Hf5Te6Se2 (C2/m)

This crystal was modelled from Hf5Te8 (C2/m; itself a constructed crystal) by replacing 25% of the Te by Se in an ordered pattern.

Structure relaxed by r2SCAN in the program VASP. Relaxed separately: PBEsol (GPAW) and the machine-learned potential MACE-MPA-0.

Computing times, on virtual CPUs of a shared Intel Xeon server
Method | k-points | One run
r2SCAN (VASP) | 5×5×5 | not given
PBEsol (GPAW) | 5×5×5 | 3 min on 8 CPUs
MACE-MPA-0 | n/a | under 1 s on 1 CPU
One run is the wall time to compute the 13-atom cell from scratch, at fixed geometry with those k-points, plus any analysis of its bands, orbitals and charges, which differs between methods.

The density of states is a broadened average over interpolated bands, and can be 20% or more from the value at the Fermi level itself.

The crystal is monoclinic (C2/m). Its primitive cell in extended XYZ format, in Å:
13
Lattice="6.6258 -3.9981 0.021 6.6258 3.9981 0.021 -6.5279 0 6.8461" pbc="T T T"
Te -1.679 0 2.322
Te 8.403 0 4.566
Te 8.18 -1.899 1.229
Te -1.456 1.899 5.659
Te -1.456 -1.899 5.659
Te 8.18 1.899 1.229
Se 1.813 0 4.626
Se 4.911 0 2.262
Hf 0 0 0
Hf 3.362 -1.751 3.444
Hf 3.362 1.751 3.444
Hf 3.224 0 0.18
Hf 3.5 0 6.709

Property | r2SCAN | PBEsol | MACE-MPA-0
Formation energy (eV/atom) | −1.062 | −0.919 | −0.938
Volume per atom (Å³) | 27.99 | 26.71 | 28.26
Bulk modulus (GPa) | n/a | n/a | 47
Density of states within 0.4 eV of E_F (states/eV per atom) | 0.46 | 0.47 | n/a

It has no band gap in r2SCAN, and the states at the Fermi level are mainly Hf d.

At 0 K, MACE-MPA-0 finds no imaginary vibration in a supercell of 52 atoms. Its r2SCAN energy of mixing from Hf5Te8 and Hf5Se8 in the C2/m structure is +8 meV/atom.